Relaxed point defects in Mg2ZnO3 (P-3m1)

Each is one defect in a periodic cell, named by the atoms that it adds and removes. Nearby atoms may have rearranged, and its site needn't be the most stable one. Unless it was free, the lattice is the bulk crystal's, which may come from another functional.

One interstitial C atom (CMg32O48Zn16, charge +1, atomic moments summing to 0.8 μB), loosely relaxed in r2SCAN:
97
Lattice="8.9737 5.181 0 1.4956 7.7714 -7.3067 1.4956 7.7714 7.3067" pbc="T T T"
Zn 1.508 7.78 -7.275
Zn 6.106 10.432 -7.124
O 7.509 11.242 -5.995
O 2.942 8.605 -5.937
Mg 2.973 6.909 -4.807
Mg 4.487 9.499 -4.817
Mg 7.501 9.495 -4.8
Mg 5.994 12.112 -4.8
Mg 8.987 12.097 -4.837
Mg 10.461 14.665 -4.809
O 2.991 5.213 -3.661
O 9.002 15.528 -3.662
O 4.494 7.771 -3.62
O 7.488 7.762 -3.617
O 2.995 10.37 -3.62
O 5.998 10.371 -3.61
O 8.979 10.365 -3.633
O 10.458 12.947 -3.609
O 4.485 12.966 -3.617
O 7.485 12.958 -3.631
Mg 1.481 6.057 -2.423
Mg 4.492 6.058 -2.422
Mg 2.995 8.639 -2.418
Mg 5.983 8.642 -2.42
Mg 8.98 8.629 -2.434
Mg 4.495 11.223 -2.42
Mg 7.478 11.227 -2.42
Mg 5.982 13.826 -2.433
Mg 8.979 13.801 -2.422
Mg 10.485 16.404 -2.422
O 1.505 4.302 -1.26
O 9.003 6.898 -1.255
O 4.497 14.714 -1.254
O 7.469 14.698 -1.258
O 4.459 4.263 -1.237
O 2.988 6.897 -1.245
O 5.982 6.898 -1.247
O 4.488 9.499 -1.234
O 7.491 9.491 -1.231
O 2.985 12.094 -1.248
O 5.982 12.106 -1.231
O 8.973 12.091 -1.246
O 10.46 14.685 -1.242
O 8.916 17.274 -1.236
Zn 2.994 5.161 0.019
Zn 5.996 5.197 0.013
Zn 1.498 7.773 0.017
Zn 4.473 7.769 0.012
Zn 7.44 7.767 0.009
Zn 2.989 10.354 0.015
Zn 5.98 10.36 0.014
Zn 8.967 10.396 0.007
Zn 4.464 12.922 0.009
Zn 7.501 12.934 0.008
Zn 8.958 15.556 0.021
Zn 10.494 18.136 0.015
Zn 1.336 2.689 0.144
Zn 5.986 15.36 0.148
O 3.031 3.491 1.349
O 1.491 6.031 1.269
O 4.497 6.032 1.257
O 7.482 6.053 1.27
O 2.981 8.628 1.265
O 5.989 8.632 1.265
O 8.966 8.65 1.307
O 4.488 11.233 1.267
O 7.489 11.233 1.264
O 3.002 13.817 1.271
O 5.99 13.802 1.309
O 8.959 13.818 1.27
O 7.53 16.42 1.35
O 10.465 16.422 1.257
Mg 2.993 6.884 2.421
Mg 5.981 6.891 2.427
Mg 4.486 9.498 2.43
Mg 7.487 9.516 2.435
Mg 2.975 12.097 2.427
Mg 6.002 12.089 2.436
Mg 10.45 14.693 2.421
Mg 1.505 4.335 2.501
Mg 8.968 12.085 2.457
Mg 7.497 14.68 2.502
O 4.482 7.743 3.611
O 2.964 10.373 3.611
O 6.009 10.378 3.608
O 10.436 12.933 3.635
O 8.969 10.356 3.679
O 7.472 12.952 3.68
Mg 2.878 8.571 4.729
Mg 6.098 8.559 4.747
Mg 4.477 11.363 4.746
Mg 1.481 6.036 4.88
Mg 7.464 11.218 4.874
Mg 8.959 13.808 4.88
O 4.534 9.525 5.464
O 8.965 12.083 6.068
C 4.378 9.439 6.695

One interstitial C atom (CMg32O48Zn16, charge +3, atomic moments summing to 0.8 μB), loosely relaxed in r2SCAN:
97
Lattice="8.9737 5.181 0 1.4956 7.7714 -7.3067 1.4956 7.7714 7.3067" pbc="T T T"
O 7.449 11.173 -6.049
O 3.325 8.454 -5.892
Mg 5.989 12.083 -4.889
Mg 8.969 12.089 -4.865
Mg 7.54 9.547 -4.775
Mg 10.432 14.714 -4.799
Mg 2.896 6.86 -4.662
Mg 4.498 9.618 -4.652
O 7.487 12.94 -3.688
O 3.004 5.181 -3.636
O 7.498 7.801 -3.617
O 2.979 10.367 -3.632
O 6.009 10.38 -3.613
O 8.999 10.386 -3.645
O 10.469 12.976 -3.637
O 4.503 7.791 -3.523
Mg 5.983 13.721 -2.58
Mg 8.996 13.803 -2.477
Mg 1.487 6.048 -2.4
Mg 4.495 6.065 -2.38
Mg 3.004 8.646 -2.379
Mg 5.996 8.652 -2.36
Mg 8.983 8.658 -2.432
Mg 7.496 11.235 -2.432
Mg 4.475 11.252 -2.398
Mg 10.47 16.409 -2.446
O 1.5 4.336 -1.266
O 4.482 4.339 -1.264
O 2.95 12.088 -1.26
O 8.985 12.098 -1.268
O 4.394 14.632 -1.337
O 7.541 14.639 -1.337
O 10.477 14.678 -1.263
O 2.993 6.919 -1.23
O 6.021 6.913 -1.217
O 9.029 6.878 -1.217
O 4.5 9.544 -1.218
O 7.502 9.521 -1.227
O 5.977 12.163 -1.217
O 8.911 17.241 -1.225
Zn 5.966 15.54 -0.816
Zn 1.51 2.684 -0.054
Zn 4.474 2.684 -0.06
Zn 7.557 12.928 -0.052
Zn 9.04 15.496 -0.06
Zn 2.991 5.215 0.001
Zn 5.976 5.199 0.004
Zn 1.514 7.767 0.002
Zn 4.499 7.791 0.021
Zn 7.496 7.781 0.023
Zn 2.995 10.363 0.006
Zn 5.986 10.383 0.021
Zn 8.978 10.377 -0.002
Zn 4.395 12.924 -0.048
Zn 10.434 18.124 -0.002
C 5.994 15.552 1.105
O 2.998 3.392 1.253
O 1.48 6.042 1.253
O 4.498 6.041 1.26
O 7.554 6.029 1.264
O 5.995 8.65 1.27
O 9.02 8.591 1.259
O 2.985 8.66 1.26
O 4.503 11.31 1.266
O 7.452 11.298 1.261
O 3.036 13.849 1.261
O 8.916 13.865 1.255
O 10.399 16.421 1.259
O 5.987 14.201 1.416
O 7.163 16.23 1.409
Mg 1.493 4.321 2.438
Mg 2.98 6.911 2.42
Mg 5.992 6.913 2.424
Mg 4.488 9.516 2.424
Mg 7.493 9.515 2.419
Mg 2.982 12.098 2.443
Mg 8.969 12.095 2.436
Mg 10.462 14.699 2.418
Mg 5.985 12.049 2.51
Mg 7.578 14.639 2.656
O 2.981 5.157 3.624
O 7.486 7.781 3.636
O 2.978 10.389 3.619
O 5.989 10.373 3.638
O 8.954 10.359 3.64
O 10.434 12.966 3.624
O 4.475 7.772 3.669
O 7.471 12.949 3.676
Mg 2.9 8.694 4.724
Mg 6.058 8.684 4.735
Mg 1.451 6.026 4.81
Mg 4.481 11.263 4.83
Mg 7.472 11.236 4.861
Mg 8.984 13.808 4.908
O 4.478 9.582 5.966
O 8.945 12.067 6.044
Zn 10.392 12.895 7.257

One interstitial C atom (CMg80O120Zn40, charge -1, atomic moments summing to 0.8 μB), relaxed in r2SCAN:
241
Lattice="-5.9825 10.3619 -7.3067 -5.9825 10.3619 7.3067 7.4781 12.9524 0" pbc="T T T"
Zn -2.99 15.478 -7.28
Zn -1.499 18.127 -7.3
Zn 0.011 20.744 -7.303
Zn -4.556 13.04 -7.181
O -5.979 13.823 -6.026
O -4.487 16.412 -6.033
O -1.479 16.425 -6.03
O -2.984 18.998 -6.031
O 0.002 19.001 -6.04
O -1.494 21.588 -6.033
O 1.494 21.574 -6.035
O -0.014 24.183 -6.034
O -4.588 11.166 -5.838
O -2.947 13.933 -5.846
Mg -7.477 14.677 -4.861
Mg -5.978 17.264 -4.865
Mg -2.984 17.27 -4.853
Mg 0.004 17.28 -4.86
Mg -4.477 19.857 -4.867
Mg -1.49 19.863 -4.858
Mg 1.494 19.862 -4.863
Mg -2.985 22.452 -4.859
Mg 0.005 22.454 -4.859
Mg -1.498 25.039 -4.861
Mg -4.506 9.487 -4.805
Mg -6.002 12.078 -4.805
Mg -2.997 12.087 -4.844
Mg -4.472 14.7 -4.802
Mg -1.478 14.711 -4.79
O 2.987 15.548 -3.657
O 1.497 18.137 -3.653
O 4.482 18.137 -3.659
O -4.475 23.314 -3.656
O -1.495 7.774 -3.644
O 0.039 10.348 -3.589
O -2.986 10.35 -3.6
O -4.496 12.963 -3.6
O -1.475 12.966 -3.588
O 1.507 12.959 -3.634
O -5.982 15.543 -3.645
O -2.985 15.586 -3.59
O 0.011 15.556 -3.635
O -4.48 18.133 -3.648
O -1.488 18.142 -3.642
O -2.984 20.723 -3.647
O -0.001 20.721 -3.644
O 2.99 20.719 -3.643
O -1.5 23.315 -3.646
O 1.459 23.295 -3.591
O -0.008 25.906 -3.643
Mg 4.486 16.406 -2.45
Mg -5.963 18.974 -2.452
Mg -1.496 6.043 -2.449
Mg -2.989 8.635 -2.426
Mg 0.009 8.641 -2.423
Mg -4.49 11.225 -2.427
Mg -1.489 11.23 -2.422
Mg 1.509 11.219 -2.417
Mg -5.984 13.818 -2.427
Mg -2.986 13.821 -2.423
Mg 0.005 13.822 -2.415
Mg 2.99 13.819 -2.439
Mg -7.481 16.407 -2.45
Mg -4.478 16.413 -2.424
Mg -1.494 16.424 -2.419
Mg 1.501 16.412 -2.441
Mg -2.986 19.001 -2.437
Mg 0.002 19.001 -2.44
Mg 2.992 18.996 -2.445
Mg -4.474 21.585 -2.442
Mg -1.496 21.588 -2.44
Mg 1.485 21.586 -2.426
Mg -3.001 24.176 -2.443
Mg -0.012 24.17 -2.427
Mg -1.502 26.769 -2.444
O -1.5 4.316 -1.265
O -2.992 6.899 -1.27
O -0.01 6.925 -1.263
O -5.995 12.089 -1.251
O 2.996 12.092 -1.255
O -7.489 14.683 -1.27
O 1.502 14.689 -1.263
O 4.467 14.683 -1.267
O -8.979 17.268 -1.266
O -5.974 17.254 -1.264
O 0.007 17.278 -1.257
O 2.993 17.271 -1.265
O -7.426 19.802 -1.31
O -4.479 19.862 -1.258
O -1.493 19.864 -1.255
O 1.496 19.858 -1.261
O -5.975 22.435 -1.272
O -2.988 22.453 -1.26
O -4.498 25.037 -1.259
O -1.506 25.042 -1.262
O -2.998 27.63 -1.265
O -4.492 9.49 -1.25
O -1.492 9.497 -1.248
O 1.511 9.494 -1.238
O -2.991 12.091 -1.247
O 0.014 12.092 -1.242
O -4.488 14.685 -1.249
O -1.489 14.693 -1.243
O -2.987 17.287 -1.24
O -0.013 22.444 -1.243
C -9.078 22.395 -0.615
Zn -2.985 5.173 -0.004
Zn 0.009 5.197 -0.013
Zn -1.493 7.765 -0.005
Zn 1.512 7.759 0.006
Zn -2.991 10.363 0.002
Zn 0.007 10.359 0.004
Zn 3.004 10.362 0.01
Zn -4.486 12.952 0
Zn -1.495 12.953 0.005
Zn 1.51 12.958 0.003
Zn 4.511 12.952 0.003
Zn -5.987 15.548 -0.006
Zn 2.995 15.541 0.002
Zn 5.981 15.523 -0.013
Zn -2.992 15.552 0.003
Zn 0.008 15.551 0.002
Zn -7.463 18.131 -0.016
Zn -1.496 18.144 0.008
Zn 1.498 18.133 0.001
Zn -4.492 18.156 0.007
Zn -3.007 20.726 0.007
Zn -0.007 20.723 0.006
Zn 2.991 20.713 -0.005
Zn -11.868 20.781 0.024
Zn -6.038 20.755 0.027
Zn -4.499 23.302 -0.001
Zn -1.507 23.313 0.004
Zn 1.492 23.312 -0.001
Zn -5.999 25.905 0.001
Zn -3.003 25.904 -0.002
Zn -0.011 25.909 -0.008
Zn -4.493 28.498 0.002
Zn -1.502 28.503 -0.006
Zn -3.009 31.095 -0.016
Zn -8.93 20.624 0.13
Zn -7.464 23.321 0.169
O -2.991 8.603 1.228
O -4.496 11.221 1.242
O -1.488 11.219 1.245
O -6.011 13.832 1.227
O -2.994 13.827 1.244
O 0.025 13.831 1.234
O -1.49 6.031 1.258
O 0.009 8.626 1.259
O 1.509 11.225 1.264
O 2.995 13.817 1.266
O -7.488 16.418 1.255
O -4.49 16.419 1.258
O -1.49 16.419 1.262
O 1.502 16.41 1.263
O 4.493 16.404 1.262
O -8.965 18.996 1.28
O -5.978 18.994 1.273
O -2.989 19.003 1.275
O 0 18.997 1.267
O 2.991 18.985 1.257
O -4.466 21.594 1.277
O -1.497 21.586 1.269
O 1.489 21.577 1.256
O -5.973 24.185 1.284
O -2.996 24.181 1.265
O -0.015 24.178 1.254
O -4.487 26.771 1.265
O -1.508 26.775 1.253
O -2.99 29.366 1.26
O -7.355 21.566 1.462
Mg -2.991 6.897 2.438
Mg -4.486 9.475 2.413
Mg -1.498 9.473 2.412
Mg -6.004 12.102 2.412
Mg 0.016 12.101 2.417
Mg -7.488 14.686 2.436
Mg -4.511 14.69 2.412
Mg -1.479 14.686 2.417
Mg 1.498 14.68 2.448
Mg -8.974 17.273 2.445
Mg -5.987 17.277 2.441
Mg -2.991 17.279 2.441
Mg 0.002 17.272 2.448
Mg 2.993 17.266 2.444
Mg 1.495 19.853 2.443
Mg -0.007 22.448 2.437
Mg -2.987 22.452 2.45
Mg -4.482 25.049 2.449
Mg -1.503 25.047 2.439
Mg -2.993 27.638 2.44
Mg -2.991 12.09 2.454
Mg -7.453 19.863 2.506
Mg -4.485 19.868 2.455
Mg -1.497 19.862 2.451
Mg -5.948 22.453 2.517
O -1.431 12.99 3.549
O -1.488 7.748 3.635
O -2.993 10.279 3.552
O 0.029 10.345 3.624
O -4.561 12.993 3.552
O -6 15.562 3.633
O -2.992 15.576 3.623
O 0.005 15.554 3.65
O 4.485 18.127 3.649
O 2.982 20.7 3.635
O 1.467 23.299 3.615
O -0.026 25.911 3.634
O 2.99 15.542 3.655
O -4.485 18.14 3.659
O -1.494 18.139 3.658
O 1.494 18.129 3.651
O -2.983 20.726 3.667
O -0.005 20.718 3.652
O -1.503 23.314 3.651
Mg -2.995 8.64 4.848
Mg -1.405 11.148 4.784
Mg -4.578 11.175 4.782
Mg -5.981 13.812 4.848
Mg -3.015 13.932 4.784
Mg -0.027 13.801 4.86
Mg -4.498 16.436 4.855
Mg -1.492 16.418 4.867
Mg 1.489 16.402 4.864
Mg -2.986 18.999 4.873
Mg -0.002 18.993 4.868
Mg 2.987 18.995 4.858
Mg -1.495 21.586 4.872
Mg 1.476 21.57 4.856
Mg -0.026 24.17 4.855
O -2.962 12.104 5.33
O -4.537 9.453 5.995
O -6.051 12.069 5.993
O -1.506 14.693 6.034
O -4.512 14.757 5.995
O -2.987 17.276 6.049
O 0.002 17.27 6.046
O 1.487 19.842 6.04
O -0.01 22.445 6.045
O -1.492 19.859 6.052

One interstitial Na atom (Mg32NaO48Zn16, charge +1), loosely relaxed in r2SCAN:
97
Lattice="8.9737 5.181 0 1.4956 7.7714 -7.3067 1.4956 7.7714 7.3067" pbc="T T T"
Zn 5.912 10.342 -7.281
O 2.911 8.698 -5.989
O 7.465 11.267 -6.02
Mg 4.486 9.509 -4.874
Mg 5.971 12.11 -4.852
Mg 2.992 6.963 -4.824
Mg 7.486 9.535 -4.829
Mg 8.962 12.131 -4.832
Mg 10.467 14.726 -4.838
O 5.978 10.376 -3.656
O 7.49 12.981 -3.67
O 2.988 5.211 -3.577
O 1.503 7.806 -3.622
O 4.495 7.8 -3.629
O 7.498 7.799 -3.629
O 2.983 10.394 -3.639
O 8.977 10.388 -3.63
Mg 5.993 8.647 -2.486
Mg 4.475 11.246 -2.485
Mg 7.495 11.246 -2.469
Mg 5.987 13.856 -2.46
Mg 9.009 13.858 -2.497
Mg 1.51 6.07 -2.427
Mg 4.501 6.096 -2.385
Mg 2.997 8.667 -2.44
Mg 8.988 8.664 -2.432
Mg 10.458 16.427 -2.445
O 5.985 12.094 -1.451
O 4.417 14.69 -1.36
O 8.978 6.944 -1.266
O 4.486 9.516 -1.257
O 7.493 9.513 -1.269
O 2.956 12.082 -1.298
O 9.012 12.091 -1.277
O 7.56 14.674 -1.324
O 8.974 17.3 -1.259
O 1.492 4.351 -1.234
O 4.504 4.356 -1.225
O 3.008 6.938 -1.244
O 6 6.959 -1.221
O 10.474 14.697 -1.226
Zn 3.892 13.311 -0.158
Zn 6.006 9.967 -0.069
Zn 7.937 13.209 -0.101
Zn 1.533 2.581 0.011
Zn 2.987 5.178 0.021
Zn 5.968 5.201 0.032
Zn 8.961 5.349 0.033
Zn 4.468 7.723 0.03
Zn 7.532 7.742 0.022
Zn 1.623 7.806 0.017
Zn 2.994 10.397 0.013
Zn 8.997 10.379 0.005
Na 5.98 15.531 0.02
Zn 8.978 15.658 0.023
Zn 10.3 18.166 0.043
Zn 5.873 12.259 0.368
O 7.436 11.289 1.249
O 2.976 3.481 1.275
O 1.482 6.1 1.256
O 4.474 6.071 1.278
O 7.462 6.078 1.28
O 5.984 8.627 1.329
O 3.028 8.677 1.277
O 8.947 8.689 1.26
O 4.496 11.244 1.303
O 9.03 13.875 1.332
O 7.563 16.465 1.317
O 10.506 16.465 1.264
O 2.955 13.867 1.376
O 5.997 13.789 1.454
Mg 1.486 4.343 2.434
Mg 2.994 6.942 2.46
Mg 5.981 6.925 2.471
Mg 4.494 9.523 2.492
Mg 7.476 9.527 2.478
Mg 2.996 12.127 2.49
Mg 8.976 12.137 2.459
Mg 7.498 14.735 2.471
Mg 10.496 14.726 2.472
Mg 5.999 12.133 2.732
O 2.968 5.211 3.619
O 8.957 10.407 3.643
O 10.467 12.995 3.647
O 4.494 7.801 3.667
O 7.491 7.811 3.66
O 2.997 10.402 3.66
O 5.997 10.39 3.695
O 7.511 12.982 3.733
Mg 1.467 6.093 4.76
Mg 3.01 8.67 4.877
Mg 5.97 8.662 4.894
Mg 7.492 11.249 4.922
Mg 4.473 11.257 4.915
Mg 8.989 13.849 4.879
O 4.486 9.59 6.015
O 9.007 12.096 6.1

One interstitial Na atom (Mg32NaO48Zn16, charge -1), loosely relaxed in r2SCAN:
97
Lattice="8.9737 5.181 0 1.4956 7.7714 -7.3067 1.4956 7.7714 7.3067" pbc="T T T"
O 2.899 8.734 -5.955
O 7.472 11.273 -6.044
Mg 5.975 12.085 -4.896
Mg 8.965 12.139 -4.864
Mg 2.97 6.986 -4.806
Mg 4.491 9.513 -4.839
Mg 7.499 9.528 -4.846
Mg 10.449 14.724 -4.841
O 5.989 10.355 -3.703
O 7.503 12.987 -3.732
O 2.97 5.209 -3.592
O 7.508 7.803 -3.601
O 4.491 7.86 -3.553
O 2.973 10.397 -3.637
O 8.972 10.377 -3.635
O 10.45 12.994 -3.618
Mg 5.985 13.828 -2.689
Mg 4.458 11.226 -2.489
Mg 7.51 11.219 -2.497
Mg 1.52 6.071 -2.432
Mg 4.507 6.091 -2.432
Mg 8.979 8.647 -2.408
Mg 2.987 8.674 -2.428
Mg 5.986 8.693 -2.411
Mg 8.946 13.84 -2.44
Mg 10.424 16.416 -2.444
O 6.004 11.986 -1.594
O 4.506 14.747 -1.364
O 2.888 12.064 -1.314
O 9.045 12.079 -1.307
O 7.451 14.708 -1.341
O 8.942 17.291 -1.264
O 1.499 4.352 -1.244
O 4.509 4.371 -1.239
O 3.013 6.939 -1.242
O 6.001 6.947 -1.245
O 8.984 6.934 -1.236
O 4.459 9.534 -1.222
O 7.5 9.517 -1.243
O 10.433 14.681 -1.241
Zn 5.925 13.634 -0.334
Zn 1.5 2.596 0.012
Zn 4.463 2.618 0.001
Zn 3.012 5.2 0
Zn 6.004 5.225 0.003
Zn 1.599 7.78 0.005
Zn 4.538 7.822 0.008
Zn 7.482 7.808 0.016
Zn 2.925 10.298 0.018
Zn 9.008 10.293 0.012
Zn 5.972 10.554 -0.04
Zn 3.071 15.547 0.022
Zn 8.881 15.543 0.02
Zn 10.336 18.154 0.008
Na 5.985 15.845 0.089
Zn 4.005 12.69 0.169
Zn 7.913 12.735 0.156
O 2.978 3.477 1.258
O 1.482 6.077 1.256
O 4.481 6.077 1.253
O 7.473 6.089 1.257
O 2.994 8.648 1.286
O 5.993 8.681 1.256
O 8.97 8.669 1.285
O 9.053 13.851 1.34
O 10.495 16.441 1.268
O 7.588 16.499 1.33
O 4.437 11.17 1.389
O 7.53 11.195 1.36
O 2.915 13.854 1.352
O 6.016 14.005 1.618
Mg 1.481 4.338 2.445
Mg 2.973 6.937 2.42
Mg 5.998 6.954 2.402
Mg 5.988 12.172 2.449
Mg 4.503 9.515 2.464
Mg 7.471 9.525 2.465
Mg 2.966 12.099 2.54
Mg 9.003 12.105 2.546
Mg 10.487 14.718 2.482
Mg 7.524 14.766 2.523
O 2.963 5.208 3.581
O 4.49 7.811 3.599
O 1.512 7.802 3.672
O 7.468 7.806 3.651
O 2.973 10.385 3.682
O 5.998 10.4 3.666
O 8.981 10.383 3.684
O 7.522 12.979 3.726
Mg 1.515 6.067 4.884
Mg 3.014 8.685 4.875
Mg 5.949 8.678 4.867
Mg 4.503 11.284 4.865
Mg 7.477 11.263 4.878
Mg 8.998 13.839 4.906
O 4.49 9.653 5.978
O 8.995 12.1 6.082

One interstitial Na atom (Mg32NaO48Zn16, atomic moments summing to 0.8 μB), loosely relaxed in r2SCAN:
97
Lattice="8.9737 5.181 0 1.4956 7.7714 -7.3067 1.4956 7.7714 7.3067" pbc="T T T"
Zn 5.91 10.323 -7.278
O 2.924 8.692 -5.982
O 7.45 11.27 -6.016
Mg 4.497 9.503 -4.857
Mg 3.014 6.938 -4.833
Mg 7.488 9.531 -4.828
Mg 5.976 12.106 -4.845
Mg 8.95 12.142 -4.816
Mg 10.479 14.713 -4.824
O 7.497 12.979 -3.67
O 3.009 5.203 -3.581
O 1.512 7.805 -3.612
O 4.503 7.815 -3.605
O 7.51 7.801 -3.627
O 3 10.387 -3.643
O 5.989 10.377 -3.649
O 8.989 10.375 -3.628
Mg 7.536 11.225 -2.478
Mg 9.01 13.838 -2.455
Mg 10.446 16.406 -2.457
Mg 1.53 6.072 -2.429
Mg 4.515 6.095 -2.395
Mg 3.009 8.674 -2.427
Mg 6 8.666 -2.45
Mg 8.999 8.661 -2.434
Mg 4.498 11.26 -2.449
Mg 5.989 13.84 -2.428
O 4.384 14.776 -1.453
O 6.118 12.041 -1.428
O 2.883 12.08 -1.379
O 8.975 6.959 -1.265
O 7.518 9.501 -1.269
O 9.041 12.086 -1.266
O 7.569 14.65 -1.301
O 8.952 17.278 -1.257
O 1.51 4.346 -1.238
O 4.513 4.352 -1.23
O 3.026 6.942 -1.241
O 6.011 6.95 -1.23
O 4.514 9.541 -1.227
O 10.495 14.702 -1.234
Zn 3.664 13.455 -0.254
Zn 1.546 2.583 0.014
Zn 3.01 5.193 0.015
Zn 5.973 5.204 0.026
Zn 8.949 5.411 0.049
Zn 1.588 7.815 0.003
Zn 4.492 7.778 0.026
Zn 7.507 7.785 0.02
Zn 6.083 10.143 -0.019
Zn 3.033 10.433 0.016
Zn 9.026 10.371 0
Zn 7.767 13.057 -0.049
Na 5.962 15.487 0.023
Zn 8.95 15.574 0.014
Zn 10.245 18.12 0.055
Zn 5.477 12.452 0.333
O 7.42 11.297 1.221
O 2.985 3.475 1.279
O 1.492 6.076 1.26
O 4.49 6.068 1.276
O 7.459 6.093 1.285
O 6.003 8.633 1.303
O 3.025 8.659 1.275
O 8.964 8.681 1.265
O 9.029 13.864 1.286
O 7.561 16.462 1.323
O 10.505 16.455 1.265
O 4.51 11.133 1.416
O 2.886 13.906 1.423
O 6.109 13.808 1.536
Mg 1.496 4.326 2.433
Mg 3.006 6.936 2.442
Mg 8.973 12.138 2.43
Mg 10.5 14.722 2.446
Mg 5.989 6.926 2.47
Mg 4.507 9.49 2.505
Mg 7.484 9.522 2.469
Mg 3.019 12.125 2.477
Mg 7.531 14.744 2.496
Mg 6.047 12.107 2.684
O 2.985 5.202 3.617
O 8.953 10.404 3.611
O 10.455 13 3.605
O 4.51 7.792 3.663
O 7.492 7.804 3.661
O 2.992 10.389 3.67
O 6.018 10.375 3.705
O 7.533 12.966 3.749
Mg 1.461 6.098 4.695
Mg 5.97 8.644 4.904
Mg 3.004 8.691 4.852
Mg 7.499 11.237 4.919
Mg 4.491 11.254 4.905
Mg 8.998 13.845 4.879
O 4.484 9.581 6.016
O 9.01 12.087 6.101

One interstitial S atom (Mg32O48SZn16, charge -2), loosely relaxed in r2SCAN:
97
Lattice="8.9737 5.181 0 1.4956 7.7714 -7.3067 1.4956 7.7714 7.3067" pbc="T T T"
Zn 6.024 10.36 -7.257
O 3.124 8.592 -6.036
O 7.503 11.089 -5.969
Mg 3.004 6.888 -4.876
Mg 4.546 9.434 -4.862
Mg 7.533 9.421 -4.857
Mg 6.027 11.948 -4.791
Mg 10.619 14.762 -4.754
Mg 8.986 11.91 -4.731
O 4.481 7.76 -3.704
O 1.543 7.729 -3.597
O 3.05 10.343 -3.601
O 6.024 10.29 -3.614
O 9.028 10.295 -3.588
O 7.498 12.872 -3.585
O 9.044 15.548 -3.582
O 4.474 12.874 -3.517
Mg 4.528 6.034 -2.515
Mg 3.009 8.608 -2.467
Mg 6.018 8.577 -2.487
Mg 8.993 13.795 -2.465
Mg 1.538 6.011 -2.404
Mg 9.033 8.585 -2.426
Mg 4.512 11.191 -2.4
Mg 7.504 11.172 -2.383
Mg 6.022 13.76 -2.441
Mg 10.509 16.401 -2.383
O 6.121 6.808 -1.766
O 2.974 6.887 -1.294
O 9.115 6.888 -1.342
O 4.497 9.511 -1.297
O 7.529 9.454 -1.265
O 8.996 12.057 -1.261
O 4.564 14.633 -1.278
O 7.512 14.645 -1.257
O 1.558 4.309 -1.222
O 4.528 4.314 -1.238
O 6.011 12.028 -1.219
O 3.018 12.058 -1.218
O 10.507 14.647 -1.234
O 9.018 17.25 -1.22
Zn 5.846 5.354 -0.168
Zn 7.272 7.865 -0.072
Zn 4.133 7.968 -0.099
Zn 3.193 15.458 -0.14
Zn 1.48 2.542 0.036
Zn 2.989 10.429 0.039
Zn 4.53 12.908 0.042
Zn 7.506 12.939 0.015
Zn 10.405 12.917 0.009
Zn 6.077 15.539 0.027
Zn 9.021 15.545 0.017
Zn 10.48 18.221 0.044
Zn 3.02 5.155 0.078
Zn 9.001 10.313 0.057
Zn 6.011 10.35 0.073
O 5.589 7.135 0.469
S 7.658 5.927 1.16
O 7.577 11.297 1.245
O 2.998 3.305 1.293
O 1.462 6.064 1.281
O 2.976 8.668 1.327
O 9.09 8.673 1.321
O 4.49 11.254 1.295
O 3.061 13.699 1.307
O 6.019 13.793 1.261
O 9.022 13.825 1.259
O 7.547 16.342 1.283
O 10.525 16.392 1.277
O 4.149 5.715 1.539
O 6.122 9.083 1.523
Mg 5.822 6.978 2.361
Mg 6.038 12.04 2.449
Mg 9.006 12.079 2.441
Mg 10.515 14.68 2.441
Mg 1.597 4.313 2.462
Mg 2.97 6.873 2.483
Mg 7.617 9.527 2.529
Mg 4.542 9.551 2.496
Mg 3.048 12.056 2.479
Mg 7.527 14.631 2.464
O 1.559 7.74 3.644
O 7.523 12.865 3.561
O 9.09 15.538 3.578
O 4.512 7.762 3.675
O 9.041 10.335 3.681
O 3.067 10.361 3.668
O 4.528 12.935 3.677
O 6.028 10.41 3.785
Mg 9.111 13.753 4.806
Mg 1.531 5.978 4.875
Mg 3.082 8.632 4.852
Mg 6.045 8.634 4.878
Mg 4.544 11.22 4.919
Mg 7.528 11.227 4.88
O 9.045 12.004 5.967
O 4.559 9.466 6.062
